Relaxed structures: amorphous SiO2/HfO2 with an oxide layer of 75% Al and 25% Ta

Each slab has the added oxide between SiO2 below and HfO2 above. Learned potentials melted, quenched and relaxed it. DFT then relaxed only its middle, for up to 12 steps.

A slab (Al6Hf24O110Si24Ta2), relaxed in r2SCAN:
166
Lattice="10.5 0 0 0 10.5 0 0 0 29" pbc="T T F"
O 3.78 10.468 5.226
O 1.109 0.936 5.305
O 9.047 0.356 5.516
O 6.567 9.819 5.485
O 8.426 7.992 5.643
Si 2.573 0.771 5.986
Si 8.095 9.594 6.017
Si 10.237 1.318 6.14
O 6.473 6.124 6.142
O 10.096 2.97 6.15
Si 5.128 10.182 6.15
O 3.135 2.263 6.324
O 8.878 5.301 6.389
Si 7.968 6.648 6.499
O 5.051 3.951 6.669
O 5.435 1.147 6.832
O 4.681 8.892 7.035
Si 4.541 2.48 7.12
Si 9.962 4.317 7.112
Si 5.628 5.337 7.293
O 0.673 5.413 7.392
O 2.347 10.496 7.421
O 8.275 9.634 7.63
O 10.433 0.871 7.695
O 2.32 7.533 7.81
O 4.578 6.407 7.9
Si 3.906 7.888 8.049
O 7.896 7.128 8.068
Si 0.96 6.769 8.286
O 10.276 7.886 8.273
Si 1.273 0.52 8.526
O 6.603 4.826 8.491
O 9.624 3.639 8.559
Si 8.754 8.41 8.582
O 4.354 2.448 8.727
O 1.732 2.059 8.963
O 4.242 8.604 9.429
Si 3.076 2.541 9.74
Si 7.36 5.234 9.834
O 1.355 6.188 9.768
O 8.974 5.694 9.868
O 1.382 10.123 9.851
Si 9.329 4.103 10.093
O 8.174 8.565 10.123
O 2.97 4.084 10.273
O 7.76 3.768 10.494
Si 2.496 5.572 10.749
O 6.603 6.364 10.656
O 3.198 1.385 10.9
O 3.709 6.648 10.968
Si 4.229 8.203 10.988
Si 2.297 0.038 11.172
Si 7.182 7.788 11.201
O 10.301 3.798 11.334
O 5.745 8.483 11.56
O 3.231 9.308 11.621
O 1.816 5.416 12.214
O 1.201 0.311 12.31
O 8.03 7.487 12.567
Si 10.274 3.636 12.97
O 1.103 2.761 13.285
O 8.765 3.031 13.317
O 0.21 7.278 13.295
Si 1.62 6.464 13.422
O 2.891 7.472 13.538
Si 1.13 1.17 13.669
O 10.332 4.899 14.034
Ta 8.986 6.903 14.101
O 10.207 1.027 14.39
O 7.851 5.337 14.482
O 2.367 0.704 14.613
O 5.84 2.908 14.651
Ta 7.647 3.4 14.794
O 2.053 5.679 14.907
Al 3.502 6.799 15.018
O 8.622 8.512 15.089
O 5.038 6.08 15.246
O 7.801 1.451 15.457
O 4.799 10.137 15.716
O 10.25 6.86 15.826
Hf 2.837 9.979 16.073
Hf 0.547 5.044 16.162
O 0.511 10.013 16.248
Hf 9.803 1.292 16.279
Al 5.186 2.882 16.311
O 9.069 3.488 16.3
O 3.022 7.906 16.275
Al 9.993 8.596 16.258
Hf 6.608 10.466 16.445
O 1.061 2.936 16.543
Si 5.905 5.768 16.545
O 6.361 4.178 16.703
O 7.281 6.559 16.744
O 3.645 3.361 16.908
O 8.469 0.229 17.421
O 2.76 1.004 17.532
O 5.69 1.544 17.458
Si 2.352 2.639 17.517
O 1.791 5.7 17.803
O 4.891 6.094 17.846
O 6.795 8.889 17.816
O 9.804 5.462 17.977
O 9.693 8.42 17.995
O 1.86 9.081 18.228
Hf 3.053 7.345 18.316
Hf 8.752 3.738 18.378
Hf 8.157 7.152 18.398
O 4.17 9.184 18.351
O 9.929 1.89 18.484
Al 2.924 10.408 18.981
Al 8.415 0.809 19.082
O 1.922 2.977 19.06
O 7.474 5.136 19.064
O 7.537 2.437 19.275
Hf 5.631 1.899 19.583
Hf 0.557 5.635 19.596
Hf 0.378 8.991 19.615
Hf 5.753 9.021 19.569
Hf 5.658 5.586 19.713
O 6.837 0.2 19.78
O 1.486 0.354 19.909
Al 0.655 1.972 19.861
O 1.689 7.271 19.885
O 6.862 7.363 19.905
O 4.823 3.73 20.016
O 4.274 0.399 20.096
O 9.983 3.814 20.081
O 9.656 7.101 20.098
O 4.328 7.176 20.085
O 9.497 10.48 20.169
O 0.367 1.972 21.763
O 5.62 1.972 21.769
O 0.37 5.468 21.761
O 5.62 5.474 21.77
O 0.369 8.969 21.763
O 5.623 8.969 21.767
O 3.095 1.975 21.965
O 8.341 1.973 21.957
O 3.093 5.476 21.963
O 8.343 5.476 21.956
O 3.092 8.977 21.965
O 8.344 8.973 21.957
Hf 9.458 0.225 22.245
Hf 9.457 3.724 22.243
Hf 9.459 7.224 22.244
Hf 4.208 0.225 22.256
Hf 4.209 3.726 22.254
Hf 4.207 7.227 22.255
Hf 1.621 1.974 23.349
Hf 1.621 5.472 23.349
Hf 6.874 1.972 23.351
Hf 6.876 5.474 23.351
Hf 1.619 8.973 23.351
Hf 6.877 8.971 23.351
O 0.328 0.224 23.718
O 5.582 0.223 23.726
O 0.328 3.724 23.717
O 5.581 3.726 23.726
O 0.327 7.224 23.718
O 5.581 7.229 23.725
O 2.768 0.225 23.78
O 8.024 0.223 23.772
O 2.769 3.724 23.777
O 8.022 3.724 23.769
O 2.767 7.224 23.778
O 8.024 7.222 23.774

A slab (Al6Hf24O110Si24Ta2), relaxed in r2SCAN:
166
Lattice="10.5 0 0 0 10.5 0 0 0 29" pbc="T T F"
O 0.8 4.905 5.347
O 2.121 7.28 5.331
O 3.674 9.359 5.636
O 4.831 1.484 5.74
O 0.813 2.128 5.692
O 10.127 7.461 5.702
O 3.021 3.514 5.807
Si 0.868 6.426 5.914
O 6.137 9.443 5.971
Si 1.425 3.586 6.095
O 0.05 10.174 6.105
Si 4.831 10.38 6.214
Si 3.241 7.932 6.302
Si 4.372 2.923 6.496
O 5.405 4.219 6.48
O 4.287 6.705 6.487
O 6.742 6.724 6.723
Si 9.913 8.779 6.655
Si 0.687 0.964 6.842
O 8.355 8.876 6.885
Si 6.857 8.357 6.967
Si 5.452 5.758 7.094
O 1.055 6.288 7.533
O 2.126 0.716 7.584
O 1.073 3.748 7.67
O 2.691 8.242 7.82
O 4.603 10.493 7.807
O 4.023 2.496 8.039
O 10.264 1.556 8.066
O 0.096 8.623 8.117
Si 3.498 0.993 8.437
Si 1.317 7.613 8.423
O 6.269 8.581 8.453
O 5.309 5.519 8.7
Si 0.381 2.865 8.825
O 9.679 3.71 9.533
O 7.134 4.084 9.813
O 1.508 2.663 9.949
O 1.449 7.024 9.932
O 3.284 0.761 9.992
Si 6.204 5.411 10.013
Si 6.504 8.372 10.053
O 7.006 6.801 10.204
Si 8.489 3.754 10.595
O 5.048 8.627 10.769
Si 2.094 1.468 10.853
O 7.587 9.203 10.899
O 0.83 0.437 11.008
O 5.355 5.189 11.343
Si 1.008 7.108 11.484
O 9.895 6.989 11.595
O 8.635 2.546 11.687
O 8.475 4.921 11.795
O 1.432 8.582 11.901
Si 0.611 9.904 12.209
O 2.677 1.859 12.262
Si 4.656 8.707 12.349
O 1.52 6.126 12.644
Al 7.853 9.202 12.631
O 0.612 3.746 12.729
O 3.379 4.521 12.711
Si 4.552 5.624 12.651
Si 8.996 6.217 12.67
O 4.135 7.186 12.682
O 9.598 9.726 12.705
O 3.684 9.829 12.909
O 6.04 9.069 13.161
Ta 9.275 3.378 13.321
Si 1.852 4.643 13.255
O 8.05 7.359 13.364
Al 2.815 0.687 13.529
O 1.175 10.461 13.64
O 9.399 5.326 13.977
O 5.5 5.435 13.962
O 10.006 1.885 14.187
O 7.864 10.284 14.156
O 7.803 3.083 14.505
Ta 9.88 0.085 14.774
O 2.062 4.383 14.862
Al 6.365 9.607 14.869
O 3.1 1.577 14.952
Al 7.797 7.005 15.188
O 9.912 8.637 15.208
O 5.321 3.276 15.465
Si 5.711 4.91 15.454
O 6.619 8.131 15.653
O 5.637 0.387 15.881
Hf 3.268 3.188 15.894
O 7.173 5.454 15.871
Hf 6.956 2.021 15.959
O 0.717 0.235 16.148
O 8.564 0.756 16.256
O 4.606 5.302 16.566
O 8.943 6.864 16.612
Si 10.206 7.919 16.609
O 1.013 7.013 16.809
O 3.218 1.588 17.592
O 7.168 3.635 17.567
O 2.649 4.042 17.721
O 6.667 1.339 17.947
Hf 8.186 5.426 17.941
O 10.035 8.993 17.88
O 3.106 9.531 17.862
Hf 1.458 0.392 17.964
O 10.095 4.547 17.979
O 6.733 9.431 18.049
Hf 4.933 0.11 18.057
O 10.147 1.406 18.139
Hf 1.393 5.617 18.21
Hf 8.456 0.276 18.272
Al 4.758 5.559 18.294
O 6.302 6.37 18.556
O 3.357 6.514 18.691
Hf 3.132 2.85 19.338
O 8.669 7.04 19.276
Hf 6.662 2.819 19.389
Hf 10.133 2.971 19.399
Hf 6.893 8.087 19.438
Hf 2.846 8.297 19.422
O 4.837 1.602 19.539
O 1.028 7.136 19.508
O 1.481 1.804 19.565
O 4.872 4.269 19.579
Al 10.073 8.234 19.627
O 8.352 1.737 19.743
O 8.258 4.298 19.819
O 4.828 9.203 19.758
O 1.25 9.607 19.791
O 1.36 4.316 19.898
O 8.532 9.454 19.908
O 3.105 3.124 21.488
O 6.602 3.126 21.49
O 10.104 3.121 21.492
O 3.104 8.372 21.504
O 6.603 8.374 21.505
O 10.103 8.37 21.503
O 3.105 0.399 21.692
O 6.607 0.399 21.694
O 10.105 0.393 21.697
O 10.106 5.649 21.69
O 3.104 5.651 21.689
O 6.609 5.651 21.694
Hf 1.355 4.536 21.974
Hf 4.855 4.538 21.974
Hf 8.357 4.536 21.978
Hf 1.356 9.784 21.988
Hf 4.855 9.786 21.988
Hf 8.354 9.784 21.99
Hf 3.106 1.875 23.074
Hf 6.605 1.874 23.075
Hf 10.106 1.87 23.076
Hf 3.105 7.117 23.084
Hf 6.607 7.119 23.085
Hf 10.107 7.117 23.084
O 1.358 3.165 23.445
O 4.851 3.166 23.445
O 8.351 3.163 23.447
O 1.356 0.726 23.506
O 4.856 0.727 23.505
O 8.355 0.725 23.51
O 1.355 5.97 23.505
O 4.855 5.971 23.504
O 8.361 5.97 23.508
O 1.355 8.412 23.46
O 4.854 8.412 23.46
O 8.351 8.411 23.461

A slab (Al6Hf24O110Si24Ta2), relaxed in r2SCAN:
166
Lattice="10.5 0 0 0 10.5 0 0 0 29" pbc="T T F"
O 8.537 1.519 5.445
O 7.318 6.586 5.547
O 7.627 9.33 5.481
O 8.149 4.062 5.72
O 9.685 7.836 5.677
O 0.241 3.421 5.788
O 1.026 5.926 5.951
Si 9.214 2.897 6.104
O 5.529 4.662 6.092
Si 8.112 7.9 6.112
Si 7.677 0.293 6.176
O 2.837 4.144 6.339
Si 7.079 5.138 6.282
Si 0.442 7.311 6.53
O 6.146 0.677 6.609
Si 1.261 4.443 6.589
O 1.574 8.473 6.796
Si 4.309 4.074 7.018
O 4.557 2.524 7.33
O 8.451 0.153 7.594
O 9.367 2.627 7.702
O 7.882 7.853 7.732
Si 5.653 1.527 7.929
O 7.405 5.312 7.873
O 10.353 6.924 7.981
O 3.285 7.091 8.094
O 0.984 4.418 8.209
Si 2.449 8.462 8.179
Si 8.473 1.536 8.462
O 7.002 2.208 8.532
O 4.376 4.827 8.452
O 3.362 9.729 8.527
Si 7.291 6.694 8.722
Si 0.182 5.632 8.88
O 5.745 7.101 8.87
Si 4.351 6.326 9.028
O 5.245 0.661 9.172
O 1.59 8.151 9.553
Si 4.008 10.467 9.875
O 8.871 1.288 9.97
O 7.949 6.667 10.157
O 10.263 5.25 10.315
O 10.438 9.894 10.372
O 3.861 6.115 10.532
O 3.094 1.082 10.557
Si 9.048 0.009 10.946
Si 0.863 8.717 10.913
O 7.94 9.369 10.93
O 4.622 9.527 11.009
O 3.082 3.584 11.239
O 10.403 7.509 11.466
Al 7.687 7.758 11.519
Si 3.241 5.138 11.69
Si 2.653 2.097 11.75
Si 0.203 5.958 11.775
O 1.075 1.814 11.869
O 1.744 5.678 11.871
O 5.906 7.65 12.074
O 1.783 9.187 12.116
O 9.25 0.644 12.419
Si 5.208 9.107 12.462
O 6.925 5.153 12.864
O 9.901 5.285 12.967
O 4.117 5.381 12.983
Si 0.022 1.439 13.057
Al 5.586 6.229 13.147
O 8.25 7.284 13.095
O 6.425 10.014 13.095
O 3.326 1.851 13.207
O 4.046 8.942 13.531
O 10.147 2.807 13.755
Ta 8.325 5.606 13.996
O 0.635 0.319 14.131
Hf 2.084 9.101 14.088
O 1.679 7.167 14.189
Si 7.064 10.432 14.541
O 7.065 1.527 14.66
O 5.801 6.948 14.779
Si 3.237 1.97 14.853
O 8.444 9.772 15.208
O 3.198 0.364 15.321
O 7.32 4.319 15.254
O 4.681 2.527 15.402
O 1.955 2.771 15.389
Al 0.188 3.096 15.396
O 8.828 6.979 15.432
Hf 0.372 6.836 15.603
O 6.063 9.639 15.606
O 10.149 4.799 15.736
O 0.573 8.87 15.672
Al 10.15 10.427 15.704
Si 4.667 7.009 15.93
O 9.72 1.681 15.996
Ta 6.509 2.796 16.032
O 3.83 5.665 16.09
O 3.688 8.31 16.087
Al 4.415 9.941 16.153
Hf 7.508 8.204 16.51
O 6.851 1.312 17.306
O 5.651 7.188 17.323
O 8.06 3.451 17.597
O 5.525 3.655 17.59
O 0.504 6.537 17.576
O 10.245 10.427 17.611
O 0.026 3.243 17.909
O 8.16 6.737 17.854
O 4.665 10.015 17.871
Hf 9.148 1.669 17.988
Hf 4.085 5.036 17.953
Hf 9.404 5.054 18.063
O 7.523 9.213 18.169
Al 4.033 8.469 18.541
O 2.497 4.355 18.654
O 3.366 6.805 18.665
O 2.27 1.302 18.905
O 2.396 8.905 19.004
Hf 6.295 0.087 19.085
Hf 0.987 10.28 19.211
Hf 1.386 2.943 19.343
Hf 6.676 3.23 19.27
Hf 6.737 6.693 19.308
Hf 1.379 6.999 19.311
O 7.801 1.526 19.55
O 7.869 4.996 19.572
O 5.342 5.204 19.64
O 0.091 5.221 19.74
O 5.376 8.479 19.747
O 10.349 1.504 19.784
O 5.255 1.73 19.754
O 0.045 8.466 19.798
O 1.206 3.322 21.405
O 6.454 3.327 21.384
O 1.204 6.827 21.408
O 6.452 6.831 21.387
O 1.206 10.329 21.406
O 6.451 10.338 21.383
O 3.924 3.329 21.588
O 9.179 3.324 21.592
O 3.922 6.831 21.585
O 9.179 6.828 21.595
O 3.922 10.331 21.586
O 9.178 10.327 21.59
Hf 5.041 1.58 21.867
Hf 10.296 1.576 21.887
Hf 5.04 5.081 21.868
Hf 10.293 5.076 21.89
Hf 5.039 8.582 21.866
Hf 10.295 8.579 21.889
Hf 2.461 3.327 22.987
Hf 7.702 3.325 22.973
Hf 2.461 6.828 22.987
Hf 7.702 6.829 22.974
Hf 2.461 10.328 22.988
Hf 7.702 10.329 22.972
O 6.409 1.585 23.344
O 6.408 5.082 23.341
O 6.409 8.588 23.337
O 1.165 1.58 23.364
O 3.61 1.577 23.404
O 8.851 1.575 23.406
O 1.164 5.078 23.364
O 3.608 5.08 23.402
O 8.848 5.075 23.405
O 1.165 8.58 23.364
O 3.609 8.578 23.404
O 8.849 8.579 23.407

A slab (Al6Hf24O110Si24Ta2), relaxed in r2SCAN:
166
Lattice="10.5 0 0 0 10.5 0 0 0 29" pbc="T T F"
O 0.289 7.352 5.365
O 8.168 8.371 5.364
O 7.539 0.433 5.524
O 5.524 9.154 5.495
O 8.546 5.795 5.573
O 2.95 8.216 5.57
O 7.878 3.098 5.899
Si 9.219 7.242 5.898
Si 7.068 9.426 5.966
O 3.415 0.221 6.226
Si 4.06 9.236 6.225
O 9.895 1.526 6.293
O 10.325 4.081 6.27
Si 1.636 7.568 6.292
Si 8.265 1.59 6.401
O 1.94 2.366 6.419
Si 8.732 4.411 6.392
Si 0.412 2.685 6.835
O 2.099 6.208 7.065
Si 2.875 1.327 7.27
O 9.375 7.399 7.516
O 1.203 8.597 7.482
O 7.112 9.356 7.598
O 4.313 8.902 7.776
O 4.19 2.051 7.916
O 8.316 4.594 7.936
O 7.849 1.303 7.98
O 9.588 9.929 8.229
Si 10.303 8.498 8.279
O 1.874 0.763 8.46
O 0.317 2.795 8.464
O 5.764 4.244 8.465
O 3.12 4.274 8.49
Si 2.657 5.803 8.539
Si 8.041 10.284 8.565
Si 4.426 3.384 8.818
O 3.954 6.67 8.995
Si 7.218 4.583 9.124
Si 4.016 8.295 9.252
Si 0.957 1.687 9.421
O 1.442 5.758 9.613
O 7.359 6.079 9.791
O 0.05 8.231 9.85
O 2.602 8.674 9.949
O 7.744 10.054 10.112
O 10.337 0.928 10.31
O 5.08 8.888 10.33
O 4.528 3.036 10.365
O 7.492 3.561 10.384
O 1.939 2.398 10.468
Si 1.31 8.423 10.871
O 9.71 5.666 11.013
Si 0.817 5.676 11.11
Si 8.213 6.274 11.17
O 4.779 0.776 11.613
O 8.351 7.837 11.563
Si 7.987 9.405 11.571
Si 4.626 2.377 11.821
O 1.344 7.074 11.778
O 1.108 9.725 11.811
Si 5.102 9.7 11.758
Si 0.055 0.457 11.854
Si 1.766 2.841 12.008
Si 7.327 3.733 12.02
O 1.269 4.388 12.001
O 7.436 5.362 12.28
O 6.601 9.54 12.363
O 9.117 10.32 12.371
O 5.891 3.113 12.507
O 0.696 1.746 12.642
O 3.251 2.714 12.651
O 4.088 9.016 12.806
O 8.459 3.007 12.877
O 1.371 8.47 14.34
O 6.731 0.796 14.446
Al 8.916 2.946 14.532
Ta 3.223 8.944 14.497
O 2.77 0.295 14.667
O 9.483 1.248 14.925
O 3.527 7.048 14.852
Al 8.228 10.435 14.892
O 10.134 4.092 15.039
O 8.938 8.848 15.084
O 4.519 2.17 15.733
O 7.568 3.144 15.741
Hf 0.135 8.175 15.755
Al 2.92 1.442 15.957
Ta 6.299 1.701 16.024
Al 2.827 6.163 16.118
O 1.329 2.267 16.242
O 4.138 9.22 16.187
Al 0.087 1.03 16.262
O 1.069 6.352 16.251
O 0.868 9.923 16.448
O 7.725 0.247 16.595
Hf 0.564 4.282 16.661
O 2.859 4.431 16.689
O 9.613 3.171 17.643
O 9.43 5.674 17.588
O 2.946 0.794 17.678
O 5.689 0.778 17.748
O 6.101 3.236 17.746
O 3.626 6.541 17.65
O 6.264 5.727 17.827
O 9.923 0.598 17.924
Hf 7.889 4.307 17.989
Hf 4.512 4.608 18.007
O 6.308 8.727 17.989
O 10.036 8.492 18.104
Hf 4.375 9.641 18.079
Hf 8.116 9.628 18.236
Al 0.851 9.814 18.279
O 2.291 8.815 18.551
O 1.069 2.964 19.34
O 4.208 3.037 19.317
Hf 9.633 6.758 19.258
Hf 6.232 7.136 19.318
Hf 2.644 1.766 19.418
Hf 6.029 1.878 19.372
Hf 9.796 2.012 19.36
Hf 2.845 7.105 19.401
O 7.906 2.901 19.49
O 8.051 8.044 19.598
O 7.861 0.384 19.74
O 1.018 6.119 19.704
O 4.535 8.23 19.664
O 0.995 0.334 19.807
O 8.008 5.52 19.773
O 4.455 5.623 19.813
O 4.432 0.472 19.878
O 2.719 1.562 21.476
O 6.215 1.559 21.475
O 9.719 1.557 21.475
O 2.711 6.811 21.471
O 6.218 6.808 21.473
O 9.72 6.808 21.473
O 2.717 4.284 21.666
O 6.218 4.283 21.666
O 9.718 4.279 21.662
O 2.718 9.536 21.667
O 6.218 9.532 21.665
O 9.718 9.532 21.664
Hf 7.968 0.15 21.957
Hf 0.969 0.152 21.958
Hf 4.469 0.153 21.959
Hf 0.967 5.402 21.955
Hf 4.467 5.4 21.954
Hf 7.97 5.399 21.955
Hf 2.717 2.817 23.059
Hf 6.217 2.815 23.058
Hf 9.718 2.815 23.057
Hf 2.716 8.065 23.055
Hf 6.217 8.065 23.055
Hf 9.718 8.064 23.056
O 0.968 1.524 23.43
O 4.468 1.525 23.431
O 7.967 1.523 23.427
O 0.967 6.773 23.429
O 4.464 6.775 23.422
O 7.97 6.773 23.425
O 0.966 3.966 23.484
O 4.467 3.967 23.484
O 7.969 3.966 23.485
O 0.966 9.216 23.485
O 4.468 9.215 23.484
O 7.967 9.214 23.484

A slab (Al6Hf24O110Si24Ta2), relaxed in r2SCAN:
166
Lattice="10.5 0 0 0 10.5 0 0 0 29" pbc="T T F"
O 8.62 4.161 5.299
O 5.714 4.137 5.492
O 0.747 5.16 5.457
O 2.702 7.331 5.585
O 5.277 7.773 5.771
O 3.892 2.138 5.919
O 7.341 6.293 5.908
Si 7.195 4.681 5.97
Si 10.064 4.243 6.119
O 3.81 9.864 6.096
O 3.202 4.806 6.207
Si 2.022 5.938 6.174
Si 4.367 3.67 6.342
Si 3.845 8.242 6.339
O 0.061 2.708 6.468
Si 6.628 7.547 6.625
O 7.486 8.92 6.557
O 9.301 0.423 6.737
Si 3.911 0.792 6.877
Si 8.727 9.537 7.388
O 7.202 4.192 7.507
O 9.757 8.275 7.471
Si 9.943 1.676 7.592
O 9.688 4.899 7.57
O 1.394 6.51 7.556
O 2.667 0.768 7.888
O 5.21 1.019 7.873
O 4.679 3.568 7.931
O 3.847 7.892 7.943
O 6.277 7.185 8.192
Si 0.535 7.675 8.277
Si 8.517 4.153 8.427
O 8.979 2.593 8.544
O 1.433 8.998 8.521
O 0.371 0.977 8.723
O 8.257 10.079 8.839
Si 1.675 0.043 8.925
Si 5.148 2.332 8.86
Si 4.896 7.31 9.05
O 6.479 2.867 9.654
O 10.454 7.08 9.654
O 8.484 4.907 9.788
O 4.12 6.228 9.973
O 4.167 1.869 10.107
O 5.42 8.41 10.15
Si 8.522 10.422 10.411
O 1.971 10.39 10.535
O 8.214 1.433 10.924
O 10.011 10.194 10.884
Si 7.077 2.55 11.14
O 7.189 6.632 11.091
O 1.752 5.902 11.19
Si 0.397 6.778 11.177
Si 6.609 8.133 11.208
O 7.67 9.311 11.198
Si 8.229 5.413 11.265
Si 3.326 6.255 11.44
Si 0.868 9.799 11.618
Si 4.351 1.495 11.706
O 7.604 3.984 11.925
O 9.648 5.943 11.864
O 0.723 8.196 11.878
O 5.932 1.831 11.989
O 4.115 0.001 12.215
O 3.427 7.648 12.222
O 3.959 5.054 12.298
O 3.432 2.499 12.605
O 5.949 8.258 12.677
Al 4.32 8.954 12.902
O 1.034 10.45 13.089
Si 3.957 3.835 13.367
O 5.505 3.575 13.762
O 7.218 6.295 13.864
Al 6.616 7.889 14.309
Hf 7.029 4.496 14.409
O 7.922 9.114 14.461
O 8.726 3.477 14.731
O 4.887 8.989 14.655
O 3.261 4.21 14.76
Hf 1.152 10.479 15.02
O 0.785 2.002 15.241
O 2.022 8.748 15.219
O 3.532 0.496 15.921
Ta 10.115 3.303 15.944
O 9.836 10.225 16.035
O 5.921 4.979 16.061
O 6.729 7.683 16.13
Si 4.678 9.819 16.056
Al 4.112 4.639 16.221
O 10.477 5.064 16.334
Ta 8.094 9.328 16.267
Al 2.588 7.778 16.514
O 6.251 10.31 16.536
O 3.251 6.165 16.706
O 4.084 8.729 17.169
O 9.042 2.613 17.365
O 4.029 3.241 17.377
O 8.816 7.992 17.492
Hf 6.594 6.297 17.611
O 1.18 7.737 17.632
O 1.151 2.511 17.733
Hf 3.023 1.444 17.779
O 1.432 10.477 17.93
O 8.275 5.294 17.969
O 8.197 0.012 18.056
Hf 10.237 6.228 18.102
Hf 10.152 0.99 18.227
O 4.729 0.428 18.405
Al 6.496 0.693 18.399
O 1.491 5.281 18.416
O 4.896 5.476 18.382
Al 3.146 5.99 18.585
O 6.62 2.392 18.864
O 6.501 7.795 19.01
Hf 8.326 3.639 19.335
Hf 4.877 3.648 19.375
O 3.154 7.582 19.358
Hf 1.35 8.842 19.366
Hf 8.361 8.781 19.444
Hf 4.663 9.034 19.369
Hf 1.333 3.576 19.484
O 3.077 2.347 19.58
O 9.996 2.3 19.717
O 10.051 7.581 19.67
O 10.007 4.842 19.802
O 10.081 10.092 19.793
O 6.585 10.12 19.903
O 6.645 4.672 19.956
O 3.165 4.799 19.974
O 2.976 9.997 19.971
O 1.318 3.643 21.546
O 4.816 3.648 21.544
O 8.325 3.642 21.546
O 1.321 8.892 21.554
O 4.82 8.896 21.551
O 8.329 8.891 21.555
O 1.317 0.92 21.749
O 4.818 0.922 21.743
O 8.321 0.918 21.748
O 1.319 6.17 21.747
O 4.821 6.174 21.739
O 8.321 6.171 21.743
Hf 3.07 5.06 22.027
Hf 6.57 5.061 22.027
Hf 10.07 5.057 22.032
Hf 3.067 10.308 22.036
Hf 6.568 10.309 22.035
Hf 10.07 10.306 22.04
Hf 1.317 2.397 23.134
Hf 4.817 2.398 23.128
Hf 8.319 2.395 23.132
Hf 1.321 7.643 23.138
Hf 4.822 7.644 23.133
Hf 8.323 7.642 23.137
O 3.067 3.692 23.502
O 6.566 3.691 23.498
O 10.068 3.691 23.507
O 3.069 8.94 23.51
O 6.572 8.94 23.507
O 10.073 8.938 23.516
O 10.067 1.249 23.562
O 3.068 1.252 23.558
O 6.566 1.251 23.556
O 3.074 6.497 23.555
O 6.571 6.498 23.554
O 10.069 6.496 23.559
